Relaxed crystal structures

Gd6CoCl10 (P-1), relaxed in r2SCAN+rVV10:
{"group": "P-1", "cell": {"a": 7.076, "b": 8.82, "c": 8.661, "alpha": 110.06, "beta": 107.56, "gamma": 97.11}, "sites": [["Gd", "2i", 0.0211, 0.9007, 0.6975], ["Gd", "2i", 0.1366, 0.7487, 0.0515], ["Gd", "2i", 0.3798, 0.1977, 0.1539], ["Co", "1a", 0, 0, 0], ["Cl", "2i", 0.094, 0.831, 0.3737], ["Cl", "2i", 0.1926, 0.6394, 0.7314], ["Cl", "2i", 0.2558, 0.4576, 0.0804], ["Cl", "2i", 0.3731, 0.2832, 0.4788], ["Cl", "2i", 0.4441, 0.0783, 0.8235]]}

CsCoCl3 (P63/mmc), relaxed in r2SCAN+rVV10:
{"group": "P6_3/mmc", "cell": {"a": 7.131, "c": 5.933}, "sites": [["Cs", "2d", "1/3", "2/3", 0.75], ["Co", "2a", 0, 0, 0], ["Cl", "6h", 0.1565, 0.313, 0.25]]}

Na2CoCl4 (Pnma), relaxed in r2SCAN+rVV10:
{"group": "Pnma", "cell": {"a": 13.475, "b": 7.932, "c": 6.345}, "sites": [["Na", "4a", 0, 0, 0], ["Na", "4c", 0.2687, 0.25, 0.9896], ["Co", "4c", 0.0911, 0.25, 0.4076], ["Cl", "4c", 0.0906, 0.25, 0.7613], ["Cl", "4c", 0.4357, 0.25, 0.2326], ["Cl", "8d", 0.1667, 0.0239, 0.2584]]}

CoCl2 (I-42d), relaxed in r2SCAN+rVV10:
{"group": "I-42d", "cell": {"a": 5.263, "c": 10.244}, "sites": [["Co", "4a", 0, 0, 0], ["Cl", "8d", 0.2475, 0.25, 0.125]]}

CoCl2 (Pnnm), relaxed in r2SCAN+rVV10:
{"group": "Pnnm", "cell": {"a": 5.499, "b": 5.826, "c": 3.624}, "sites": [["Co", "2a", 0, 0, 0], ["Cl", "4g", 0.2756, 0.3283, 0]]}

Co2I3Cl (C2), relaxed in r2SCAN+rVV10:
{"group": "C2", "cell": {"a": 12.66, "b": 6.003, "c": 5.919, "beta": 119.16}, "sites": [["Co", "4c", 0.1185, 0.273, 0.3534], ["Cl", "2a", 0, 0.4805, 0], ["I", "2b", 0, 0.0178, 0.5], ["I", "4c", 0.252, 0.0164, 0.2493]]}

CoI2 (I-42d), relaxed in r2SCAN+rVV10:
{"group": "I-42d", "cell": {"a": 6.078, "c": 11.374}, "sites": [["Co", "4a", 0, 0, 0], ["I", "8d", 0.249, 0.25, 0.125]]}

Co2I3Cl (C2), relaxed in HSE06:
{"group": "C2", "cell": {"a": 12.828, "b": 6.668, "c": 6.388, "beta": 121.79}, "sites": [["Co", "4c", 0.1207, 0.273, 0.36], ["Cl", "2a", 0, 0.4459, 0], ["I", "2b", 0, 0.0504, 0.5], ["I", "4c", 0.2576, 0.0304, 0.2822]]}

CoICl (Cc), relaxed in r2SCAN+rVV10:
{"group": "Cc", "cell": {"a": 7.999, "b": 8.191, "c": 6.944, "beta": 128.03}, "sites": [["Co", "4a", 0.023, 0.8612, 0], ["I", "4a", 0.8822, 0.875, 0.2477], ["Cl", "4a", 0.3815, 0.8592, 0.2504]]}

Co2I3Cl (P21), relaxed in r2SCAN+rVV10:
{"group": "P2_1", "cell": {"a": 8.407, "b": 6.8, "c": 6.911, "beta": 90.99}, "sites": [["Co", "2a", 0.1294, 0.3842, 0.0952], ["Co", "2a", 0.3628, 0.3865, 0.5664], ["I", "2a", 0.1224, 0.0051, 0.0831], ["I", "2a", 0.3725, 0.007, 0.5765], ["I", "2a", 0.3726, 0.5149, 0.916], ["Cl", "2a", 0.1425, 0.4904, 0.4055]]}

Co2I3Cl (P42nm), relaxed in r2SCAN+rVV10:
{"group": "P4_2nm", "cell": {"a": 5.64, "c": 12.122}, "sites": [["Co", "4c", 0.2368, 0.2368, 0], ["Cl", "2a", 0, 0, 0.1045], ["I", "2a", 0, 0, 0.6258], ["I", "4b", 0, 0.5, 0.8669]]}

Co2I3Cl (I41/acd), relaxed in r2SCAN+rVV10:
{"group": "I4_1/acd", "origin": 2, "cell": {"a": 12.51, "c": 21.166}, "sites": [["Co", "32g", 0.369, 0.349, 0.0579], ["I", "16d", 0, 0.25, 0.0157], ["Cl", "16e", 0.305, 0, 0.25], ["I", "32g", 0.2608, 0.2179, 0.1254]]}
